Relaxed crystal structures

AgCu3I4 (P-43m), relaxed in r2SCAN+rVV10:
{"group": "P-43m", "cell": {"a": 5.967}, "sites": [["Ag", "1a", 0, 0, 0], ["Cu", "3d", 0.5, 0, 0], ["I", "4e", 0.2717, 0.2717, 0.2717]]}

AgCuI2 (P-42m), relaxed in r2SCAN+rVV10:
{"group": "P-42m", "cell": {"a": 6.019, "c": 6.271}, "sites": [["Ag", "1a", 0, 0, 0], ["Ag", "1c", 0, 0, 0.5], ["Cu", "2e", 0.5, 0, 0], ["I", "4n", 0.2793, 0.2793, 0.2523]]}

LiAgCu2I4 (P-42m), relaxed in r2SCAN+rVV10:
{"group": "P-42m", "cell": {"a": 5.937, "c": 6.387}, "sites": [["Ag", "1a", 0, 0, 0], ["Li", "1c", 0, 0, 0.5], ["Cu", "2e", 0.5, 0, 0], ["I", "4n", 0.2736, 0.2736, 0.2565]]}

AgCuBr2 (P-42m), relaxed in r2SCAN+rVV10:
{"group": "P-42m", "cell": {"a": 5.647, "c": 5.958}, "sites": [["Ag", "1a", 0, 0, 0], ["Ag", "1c", 0, 0, 0.5], ["Cu", "2e", 0.5, 0, 0], ["Br", "4n", 0.2852, 0.2852, 0.2516]]}
